Relaxed structures: P-3m1 Ta2C(10-10) on Fm-3m HoTe(100)

6 cells of Ta2C(10-10) on 5 of HoTe(100), with [0001] along [01-3]; the film is strained by +3.4% and −2.5% in the plane and −0.1% along its normal. The learned potential PET-MAD placed the film on the substrate, for up to three pairs of terminations. DFT then relaxed up to 6 Å on each side of the interface, with the rest of the substrate held and the rest of the film rigid, and the same atoms of each slab alone.

The interface (30 C, 20 Ho, 60 Ta and 20 Te atoms), relaxed in r2SCAN+rVV10:
130
Lattice="4.3053 8.6106 0 -8.6106 4.3053 0 0 0 38.4" pbc="T T F"
Te -4.296 4.272 6.68
Te 0.009 4.272 6.68
Te -4.296 8.577 6.68
Te 0.009 8.578 6.68
Te -4.296 12.883 6.68
Ho -2.144 2.12 7.37
Ho -6.449 6.425 7.37
Ho -2.144 6.425 7.37
Ho 2.161 6.425 7.37
Ho -2.144 10.73 7.37
Ho -4.297 4.268 9.786
Ho 0.009 4.268 9.786
Ho -4.297 8.573 9.786
Ho 0.009 8.573 9.786
Ho -4.297 12.879 9.786
Te -2.144 2.118 10.329
Te -6.449 6.424 10.329
Te -2.144 6.424 10.329
Te 2.161 6.424 10.329
Te -2.144 10.729 10.329
Te -4.288 4.289 13.014
Te 0.014 8.553 13.027
Te -4.319 12.852 13.023
Te 0.005 4.262 13.057
Te -4.319 8.544 13.055
Ho -2.149 2.091 13.442
Ho -2.14 6.429 13.397
Ho -2.146 10.726 13.418
Ho -6.521 6.374 13.629
Ho 2.179 6.393 13.565
Te -1.761 11.485 16.207
Te -2.545 1.524 16.31
Te -7.26 6.555 16.446
Te -2.121 6.619 16.372
Te 2.56 5.897 16.451
Ho 4.117 8.273 17.3
Ho -1.363 3.856 17.904
Ho -4.718 5.347 17.962
Ho 0.552 7.862 18.022
Ho -2.742 9.404 18.097
C -0.498 9.809 19.241
C -2.583 5.548 19.326
C 2.488 8.469 19.279
C -3.349 11.375 19.281
C 0.28 4.249 19.387
C -5.358 7.038 19.358
Ta -2.838 1.521 20.106
Ta -5.713 2.934 20.137
Ta -6.4 8.677 20.121
Ta -8.563 4.393 20.284
Ta -0.685 5.861 20.276
Ta -3.506 7.248 20.269
Ta -3.196 4.339 20.946
Ta -0.311 2.97 20.976
Ta -6.036 5.821 20.98
Ta 1.86 7.262 20.994
Ta -1.039 8.687 20.962
Ta -3.934 10.141 21.015
C -1.226 4.712 21.942
C -4.093 6.138 21.941
C -6.948 7.61 21.895
C 0.939 9.05 21.884
C -1.939 10.477 21.898
C 3.795 7.598 21.959
Ta -1.398 0.824 22.835
Ta -4.258 2.246 22.816
Ta -7.115 3.68 22.839
Ta 0.792 5.105 22.842
Ta -4.987 7.992 22.841
Ta -2.106 6.538 22.862
Ta -1.76 3.643 23.726
Ta -4.635 5.077 23.726
Ta -7.504 6.512 23.706
Ta 3.263 6.526 23.732
Ta 0.386 7.951 23.699
Ta -2.478 9.382 23.707
C 0.213 4.008 24.607
C -2.657 5.443 24.607
C -5.527 6.878 24.607
C 2.366 8.313 24.607
C -0.504 9.748 24.607
C -3.374 11.183 24.607
Ta -2.825 1.508 25.503
Ta -5.695 2.943 25.503
Ta -8.565 4.378 25.503
Ta -0.672 5.814 25.503
Ta -3.543 7.249 25.503
Ta -6.413 8.684 25.503
Ta -0.333 2.921 26.394
Ta -3.204 4.356 26.394
Ta -6.074 5.791 26.394
Ta 1.819 7.226 26.394
Ta -1.051 8.661 26.394
Ta -3.921 10.096 26.394
C -1.222 4.724 27.295
C -4.093 6.159 27.295
C -6.963 7.594 27.295
C 0.93 9.029 27.295
C -1.94 10.464 27.295
C -4.81 11.899 27.295
Ta -1.401 0.779 28.174
Ta -4.271 2.214 28.174
Ta -7.142 3.649 28.174
Ta 0.751 5.084 28.174
Ta -2.119 6.519 28.174
Ta -4.989 7.954 28.174
Ta -1.771 3.625 29.084
Ta -4.641 5.06 29.084
Ta -7.511 6.495 29.084
Ta 0.382 7.93 29.084
Ta -2.489 9.365 29.084
Ta -5.359 10.8 29.084
C 0.212 4.009 29.962
C -2.658 5.444 29.962
C -5.528 6.879 29.962
C 2.365 8.314 29.962
C -0.505 9.749 29.962
C -3.375 11.184 29.962
Ta -2.826 1.52 30.862
Ta -5.696 2.955 30.862
Ta -8.566 4.39 30.862
Ta -0.673 5.825 30.862
Ta -3.544 7.26 30.862
Ta -6.414 8.695 30.862
Ta -0.343 2.9 31.638
Ta -3.213 4.335 31.638
Ta -6.084 5.77 31.638
Ta 1.809 7.205 31.638
Ta -1.061 8.64 31.638
Ta -3.931 10.075 31.638

The strained slab of P-3m1 Ta2C(10-10) alone (30 C and 60 Ta atoms), relaxed in r2SCAN+rVV10:
90
Lattice="4.3053 8.6106 0 -8.6106 4.3053 0 0 0 25.6" pbc="T T F"
C 0.224 4.044 6.692
C -2.646 5.479 6.692
C -5.516 6.914 6.692
C 2.377 8.349 6.692
C -0.493 9.784 6.692
C -3.363 11.219 6.692
Ta 2.14 4.288 7.366
Ta -0.73 5.723 7.366
Ta -3.6 7.158 7.366
Ta 4.293 8.593 7.366
Ta 1.423 10.028 7.366
Ta -1.447 11.463 7.366
Ta -0.343 2.91 8.279
Ta -3.213 4.345 8.279
Ta -6.083 5.78 8.279
Ta 1.81 7.215 8.279
Ta -1.06 8.651 8.279
Ta -3.93 10.086 8.279
C 1.624 3.256 9.173
C -1.246 4.691 9.173
C -4.116 6.126 9.173
C 3.777 7.561 9.173
C 0.907 8.996 9.173
C -1.964 10.431 9.173
Ta -1.413 0.769 10.104
Ta -4.283 2.204 10.104
Ta -7.153 3.639 10.104
Ta 0.74 5.075 10.104
Ta -2.13 6.51 10.104
Ta -5 7.945 10.104
Ta 1.082 2.174 10.991
Ta -1.788 3.609 10.991
Ta -4.659 5.044 10.991
Ta 3.234 6.479 10.991
Ta 0.364 7.915 10.991
Ta -2.506 9.35 10.991
C 0.192 3.979 11.876
C -2.679 5.415 11.876
C -5.549 6.85 11.876
C 2.344 8.285 11.876
C -0.526 9.72 11.876
C -3.396 11.155 11.876
Ta 0.023 0.045 12.772
Ta -2.847 1.48 12.772
Ta -5.717 2.915 12.772
Ta 2.176 4.35 12.772
Ta -0.694 5.785 12.772
Ta -3.564 7.22 12.772
Ta -0.355 2.892 13.663
Ta -3.226 4.327 13.663
Ta -6.096 5.762 13.663
Ta 1.797 7.197 13.663
Ta -1.073 8.633 13.663
Ta -3.943 10.068 13.663
C 1.626 3.26 14.565
C -1.244 4.696 14.565
C -4.115 6.131 14.565
C 3.778 7.566 14.565
C 0.908 9.001 14.565
C -1.962 10.436 14.565
Ta -1.423 0.75 15.444
Ta -4.293 2.185 15.444
Ta -7.164 3.62 15.444
Ta 0.729 5.056 15.444
Ta -2.141 6.491 15.444
Ta -5.011 7.926 15.444
Ta 1.077 2.161 16.353
Ta -1.793 3.596 16.353
Ta -4.663 5.031 16.353
Ta 3.23 6.466 16.353
Ta 0.36 7.902 16.353
Ta -2.511 9.337 16.353
C 0.19 3.981 17.232
C -2.68 5.416 17.232
C -5.55 6.851 17.232
C 2.343 8.286 17.232
C -0.527 9.721 17.232
C -3.397 11.156 17.232
Ta 0.022 0.056 18.131
Ta -2.848 1.491 18.131
Ta -5.718 2.926 18.131
Ta 2.175 4.362 18.131
Ta -0.695 5.797 18.131
Ta -3.566 7.232 18.131
Ta -0.365 2.872 18.908
Ta -3.235 4.307 18.908
Ta -6.106 5.742 18.908
Ta 1.787 7.177 18.908
Ta -1.083 8.612 18.908
Ta -3.953 10.047 18.908

The interface (30 C, 20 Ho, 60 Ta and 20 Te atoms), relaxed in r2SCAN+rVV10:
130
Lattice="4.3053 8.6106 0 -8.6106 4.3053 0 0 0 38.4" pbc="T T F"
Te -4.296 4.272 7.089
Te 0.009 4.272 7.089
Te -4.296 8.577 7.089
Te 0.009 8.578 7.089
Te -4.296 12.883 7.089
Ho -2.144 2.12 7.778
Ho -6.449 6.425 7.778
Ho -2.144 6.425 7.778
Ho 2.161 6.425 7.778
Ho -2.144 10.73 7.778
Ho -4.297 4.268 10.195
Ho 0.009 4.268 10.195
Ho -4.297 8.573 10.195
Ho 0.009 8.573 10.195
Ho -4.297 12.879 10.195
Te -2.144 2.118 10.738
Te -6.449 6.424 10.738
Te -2.144 6.424 10.738
Te 2.161 6.424 10.738
Te -2.144 10.729 10.738
Te -4.272 4.257 13.445
Te -0.024 8.575 13.419
Te -0.015 4.257 13.459
Te -4.292 8.572 13.474
Te -4.308 12.869 13.602
Ho -6.421 6.38 13.759
Ho 2.112 6.44 13.75
Ho -2.179 2.131 13.901
Ho -2.131 10.698 13.881
Ho -2.15 6.421 14.066
Ho -4.616 4.477 16.522
Ho 0.31 8.415 16.476
Ho 0.005 4.599 16.571
Te 2.477 6.274 16.649
Te -6.786 6.56 16.647
Ho -4.303 8.241 16.604
Te -2.273 2.427 16.922
Te -2.061 10.493 16.916
Ho -0.132 0.079 16.954
Te -2.085 6.482 17.201
Ta -0.251 2.74 19.017
Ta -4.102 10.133 19.013
Ta -3.026 4.29 19.071
Ta -1.181 8.713 19.103
Ta -6.069 5.791 19.181
Ta 1.848 7.211 19.174
Ta 1.436 9.922 19.732
Ta -1.442 11.467 19.724
Ta -3.629 7.075 19.805
Ta 2.103 4.24 19.877
Ta -0.73 5.635 19.852
Ta -4.305 12.761 19.977
C -0.919 1.694 20.734
C -3.795 3.118 20.686
C -1.66 7.417 20.742
C -4.513 8.886 20.711
C -6.641 4.552 20.791
C 1.202 6.001 20.779
Ta -1.806 3.484 21.618
Ta -4.661 4.924 21.649
Ta -2.555 9.244 21.616
Ta -7.555 6.374 21.669
Ta 0.308 7.806 21.651
Ta -5.41 10.669 21.681
Ta -0.041 10.623 22.448
Ta 0.654 4.889 22.531
Ta -2.214 6.335 22.498
Ta -5.078 7.752 22.491
Ta 2.81 9.189 22.504
Ta -2.891 12.057 22.529
C -2.385 2.38 23.406
C -5.23 3.81 23.417
C -8.121 5.248 23.429
C -0.233 6.69 23.426
C -3.097 8.127 23.41
C -5.967 9.546 23.433
Ta -0.398 2.747 24.303
Ta -3.268 4.182 24.303
Ta -6.138 5.617 24.303
Ta 1.755 7.052 24.303
Ta -1.116 8.488 24.303
Ta -3.986 9.923 24.303
Ta -0.777 5.595 25.194
Ta -3.647 7.03 25.194
Ta -6.517 8.465 25.194
Ta 1.376 9.9 25.194
Ta -1.494 11.335 25.194
Ta -4.365 12.77 25.194
C -0.947 1.659 26.09
C -3.818 3.094 26.09
C -6.688 4.529 26.09
C 1.205 5.964 26.09
C -1.665 7.399 26.09
C -4.535 8.834 26.09
Ta -1.839 3.465 26.996
Ta -4.709 4.9 26.996
Ta -7.579 6.335 26.996
Ta 0.314 7.77 26.996
Ta -2.557 9.205 26.996
Ta -5.427 10.64 26.996
Ta 0.652 4.858 27.837
Ta -2.218 6.293 27.837
Ta -5.088 7.728 27.837
Ta 2.805 9.163 27.837
Ta -0.066 10.598 27.837
Ta -2.936 12.033 27.837
C -2.394 2.354 28.793
C -5.264 3.789 28.793
C -8.134 5.224 28.793
C -0.241 6.659 28.793
C -3.111 8.095 28.793
C -5.982 9.53 28.793
Ta -0.428 2.698 29.702
Ta -3.298 4.133 29.702
Ta -6.169 5.568 29.702
Ta 1.724 7.003 29.702
Ta -1.146 8.438 29.702
Ta -4.016 9.873 29.702
Ta -0.762 5.62 30.582
Ta -3.632 7.056 30.582
Ta -6.502 8.491 30.582
Ta 1.391 9.926 30.582
Ta -1.48 11.361 30.582
Ta -4.35 12.796 30.582
C -1.018 1.517 31.272
C -3.888 2.952 31.272
C -6.758 4.387 31.272
C 1.135 5.822 31.272
C -1.735 7.257 31.272
C -4.605 8.693 31.272

The strained slab of P-3m1 Ta2C(10-10) alone (30 C and 60 Ta atoms), relaxed in r2SCAN+rVV10:
90
Lattice="4.3053 8.6106 0 -8.6106 4.3053 0 0 0 25.6" pbc="T T F"
Ta -0.375 2.811 6.71
Ta -3.245 4.246 6.711
Ta -6.115 5.681 6.71
Ta 1.778 7.116 6.71
Ta -1.093 8.552 6.711
Ta -3.963 9.986 6.71
Ta -0.785 5.579 7.492
Ta -3.655 7.014 7.492
Ta -6.526 8.449 7.492
Ta 1.368 9.885 7.492
Ta -1.502 11.32 7.492
Ta -4.373 12.755 7.492
C -0.951 1.66 8.363
C -3.821 3.095 8.363
C -6.691 4.53 8.363
C 1.202 5.965 8.363
C -1.668 7.4 8.363
C -4.539 8.835 8.363
Ta -1.84 3.469 9.27
Ta -4.71 4.904 9.27
Ta -7.581 6.339 9.27
Ta 0.312 7.774 9.27
Ta -2.558 9.209 9.27
Ta -5.428 10.644 9.27
Ta 0.654 4.871 10.151
Ta -2.216 6.307 10.15
Ta -5.087 7.742 10.151
Ta 2.807 9.177 10.151
Ta -0.064 10.612 10.151
Ta -2.934 12.047 10.151
C -2.393 2.364 11.057
C -5.263 3.799 11.057
C -8.133 5.234 11.057
C -0.24 6.669 11.057
C -3.11 8.104 11.057
C -5.98 9.539 11.057
Ta -0.413 2.729 11.938
Ta -3.284 4.164 11.938
Ta -6.154 5.599 11.938
Ta 1.739 7.034 11.938
Ta -1.131 8.469 11.938
Ta -4.001 9.904 11.938
Ta -0.792 5.576 12.829
Ta -3.662 7.011 12.829
Ta -6.533 8.447 12.829
Ta 1.36 9.882 12.829
Ta -1.51 11.317 12.829
Ta -4.38 12.752 12.829
C -0.963 1.641 13.725
C -3.833 3.076 13.725
C -6.703 4.511 13.725
C 1.19 5.946 13.725
C -1.68 7.381 13.725
C -4.551 8.816 13.725
Ta -1.854 3.447 14.63
Ta -4.725 4.882 14.63
Ta -7.595 6.317 14.63
Ta 0.298 7.752 14.63
Ta -2.572 9.187 14.63
Ta -5.442 10.622 14.63
Ta 0.637 4.84 15.472
Ta -2.234 6.275 15.472
Ta -5.104 7.71 15.472
Ta 2.789 9.145 15.472
Ta -0.081 10.58 15.472
Ta -2.951 12.015 15.472
C -2.409 2.336 16.428
C -5.28 3.771 16.428
C -8.15 5.206 16.428
C -0.257 6.641 16.428
C -3.127 8.076 16.428
C -5.997 9.511 16.428
Ta -0.444 2.68 17.337
Ta -3.314 4.115 17.337
Ta -6.184 5.55 17.337
Ta 1.709 6.985 17.337
Ta -1.161 8.42 17.337
Ta -4.031 9.855 17.337
Ta -0.777 5.602 18.217
Ta -3.648 7.037 18.217
Ta -6.518 8.473 18.217
Ta 1.375 9.908 18.217
Ta -1.495 11.343 18.217
Ta -4.365 12.778 18.217
C -1.033 1.499 18.907
C -3.903 2.934 18.907
C -6.773 4.369 18.907
C 1.12 5.804 18.907
C -1.751 7.239 18.907
C -4.621 8.674 18.907

The interface (30 C, 20 Ho, 60 Ta and 20 Te atoms), relaxed in r2SCAN+rVV10:
130
Lattice="4.3053 8.6106 0 -8.6106 4.3053 0 0 0 38.4" pbc="T T F"
Te -4.296 4.272 6.974
Te 0.009 4.272 6.974
Te -4.296 8.577 6.974
Te 0.009 8.578 6.974
Te -4.296 12.883 6.974
Ho -2.144 2.12 7.663
Ho -6.449 6.425 7.663
Ho -2.144 6.425 7.663
Ho 2.161 6.425 7.663
Ho -2.144 10.73 7.663
Ho -4.297 4.268 10.08
Ho 0.009 4.268 10.08
Ho -4.297 8.573 10.08
Ho 0.009 8.573 10.08
Ho -4.297 12.879 10.08
Te -2.144 2.118 10.623
Te -6.449 6.424 10.623
Te -2.144 6.424 10.623
Te 2.161 6.424 10.623
Te -2.144 10.729 10.623
Te -4.247 4.278 13.308
Te -4.241 8.563 13.328
Te 0.003 4.273 13.425
Te 0.007 8.561 13.423
Te -4.298 12.908 13.353
Ho 2.191 6.386 13.552
Ho -2.118 10.762 13.649
Ho -2.137 2.163 13.797
Ho -6.378 6.404 13.757
Ho -2.176 6.428 13.98
Ho -4.312 4.304 16.387
Te 2.248 6.473 16.414
Ho -4.668 8.393 16.405
Ho 0.22 8.612 16.535
Te -2.058 10.489 16.559
Te -6.75 6.219 16.746
Te -1.953 2.182 16.909
Te -2.296 6.743 17.045
Ho -0.111 4.844 17.731
Ho -3.912 12.277 17.857
Ta 0.151 2.14 19.219
Ta -2.885 3.625 19.249
Ta -5.588 5.099 19.171
Ta 2.311 6.403 19.191
Ta -3.3 9.277 19.157
Ta -0.544 7.752 19.281
C -0.843 3.943 19.876
C 1.421 8.186 19.929
C -1.382 9.619 19.934
C -4.274 11.056 19.879
C -3.67 5.414 19.972
C -6.518 6.821 19.987
Ta 1.165 4.317 20.767
Ta -1.707 5.721 20.835
Ta -4.562 7.192 20.824
Ta 3.388 8.562 20.798
Ta 0.54 9.965 20.822
Ta -2.295 11.431 20.776
Ta -4.854 9.997 21.746
Ta -1.326 2.836 21.764
Ta -4.216 4.269 21.817
Ta -7.066 5.705 21.791
Ta 0.882 7.109 21.826
Ta -2.02 8.554 21.811
C 0.669 3.229 22.638
C -5.076 6.11 22.644
C 2.866 7.514 22.638
C -0.017 8.948 22.646
C -2.879 10.394 22.629
C -2.202 4.654 22.653
Ta -0.219 5.026 23.525
Ta -3.094 6.465 23.535
Ta -5.966 7.909 23.53
Ta 1.966 9.325 23.537
Ta -0.904 10.755 23.533
Ta -3.778 12.184 23.524
Ta 0.135 2.122 24.441
Ta -2.735 3.557 24.441
Ta -5.605 4.992 24.441
Ta 2.288 6.427 24.441
Ta -0.582 7.862 24.441
Ta -3.452 9.297 24.441
C -0.753 3.927 25.337
C -3.623 5.362 25.337
C -6.493 6.797 25.337
C 1.4 8.232 25.337
C -1.47 9.667 25.337
C -4.34 11.102 25.337
Ta 1.232 4.297 26.233
Ta -1.638 5.732 26.233
Ta -4.509 7.168 26.233
Ta 3.384 8.603 26.233
Ta 0.514 10.038 26.233
Ta -2.356 11.473 26.233
Ta -1.294 2.84 27.153
Ta -4.164 4.275 27.153
Ta -7.034 5.71 27.153
Ta 0.859 7.145 27.153
Ta -2.011 8.58 27.153
Ta -4.881 10.015 27.153
C 0.684 3.203 28.037
C -2.186 4.638 28.037
C -5.057 6.073 28.037
C 2.836 7.508 28.037
C -0.034 8.943 28.037
C -2.904 10.378 28.037
Ta -0.188 5.048 28.861
Ta -3.058 6.483 28.861
Ta -5.928 7.918 28.861
Ta 1.965 9.353 28.861
Ta -0.906 10.788 28.861
Ta -3.776 12.224 28.861
Ta 0.173 2.18 29.871
Ta -2.697 3.615 29.871
Ta -5.567 5.051 29.871
Ta 2.326 6.486 29.871
Ta -0.544 7.921 29.871
Ta -3.414 9.356 29.871
C -0.72 3.976 30.785
C -3.59 5.412 30.785
C -6.46 6.847 30.785
C 1.433 8.282 30.785
C -1.437 9.717 30.785
C -4.307 11.152 30.785
Ta 1.248 4.319 31.382
Ta -1.622 5.754 31.382
Ta -4.493 7.189 31.382
Ta 3.4 8.624 31.382
Ta 0.53 10.059 31.382
Ta -2.34 11.494 31.382

The strained slab of P-3m1 Ta2C(10-10) alone (30 C and 60 Ta atoms), relaxed in r2SCAN+rVV10:
90
Lattice="4.3053 8.6106 0 -8.6106 4.3053 0 0 0 25.6" pbc="T T F"
Ta 0.145 2.137 6.76
Ta -2.725 3.572 6.76
Ta -5.595 5.007 6.76
Ta 2.308 6.437 6.76
Ta -0.562 7.872 6.76
Ta -3.432 9.307 6.76
C -0.741 3.952 7.342
C -3.611 5.387 7.342
C -6.481 6.822 7.342
C 1.422 8.252 7.342
C -1.448 9.687 7.342
C -4.319 11.122 7.342
Ta 1.225 4.295 8.278
Ta -1.645 5.73 8.278
Ta -4.516 7.165 8.278
Ta 3.387 8.595 8.278
Ta 0.517 10.031 8.278
Ta -2.354 11.466 8.278
Ta -1.288 2.851 9.253
Ta -4.158 4.286 9.253
Ta -7.028 5.721 9.253
Ta 0.868 7.154 9.253
Ta -2.002 8.589 9.253
Ta -4.872 10.024 9.253
C 0.708 3.252 10.114
C -2.163 4.687 10.114
C -5.033 6.122 10.114
C 2.863 7.556 10.114
C -0.007 8.991 10.114
C -2.877 10.426 10.114
Ta -0.183 5.057 10.992
Ta -3.053 6.492 10.992
Ta -5.923 7.927 10.992
Ta 1.972 9.361 10.992
Ta -0.898 10.796 10.992
Ta -3.768 12.231 10.992
Ta 0.156 2.15 11.902
Ta -2.714 3.585 11.902
Ta -5.584 5.02 11.902
Ta 2.309 6.455 11.902
Ta -0.561 7.89 11.902
Ta -3.432 9.325 11.902
C -0.732 3.955 12.797
C -3.602 5.39 12.797
C -6.472 6.825 12.797
C 1.421 8.26 12.797
C -1.45 9.695 12.797
C -4.32 11.13 12.797
Ta 1.253 4.325 13.694
Ta -1.618 5.76 13.694
Ta -4.488 7.196 13.694
Ta 3.405 8.631 13.694
Ta 0.535 10.066 13.694
Ta -2.335 11.501 13.694
Ta -1.273 2.868 14.614
Ta -4.143 4.303 14.614
Ta -7.013 5.738 14.614
Ta 0.88 7.173 14.614
Ta -1.99 8.608 14.614
Ta -4.86 10.043 14.614
C 0.705 3.231 15.498
C -2.166 4.666 15.498
C -5.036 6.101 15.498
C 2.857 7.536 15.498
C -0.013 8.971 15.498
C -2.883 10.406 15.498
Ta -0.167 5.076 16.322
Ta -3.037 6.511 16.322
Ta -5.907 7.946 16.322
Ta 1.986 9.381 16.322
Ta -0.885 10.816 16.322
Ta -3.755 12.252 16.322
Ta 0.194 2.208 17.332
Ta -2.676 3.643 17.332
Ta -5.546 5.079 17.332
Ta 2.347 6.514 17.332
Ta -0.523 7.949 17.332
Ta -3.394 9.384 17.332
C -0.699 4.004 18.245
C -3.569 5.44 18.245
C -6.439 6.875 18.245
C 1.454 8.31 18.245
C -1.416 9.745 18.245
C -4.287 11.18 18.245
Ta 1.268 4.347 18.842
Ta -1.602 5.782 18.842
Ta -4.472 7.217 18.842
Ta 3.421 8.652 18.842
Ta 0.551 10.087 18.842
Ta -2.319 11.522 18.842
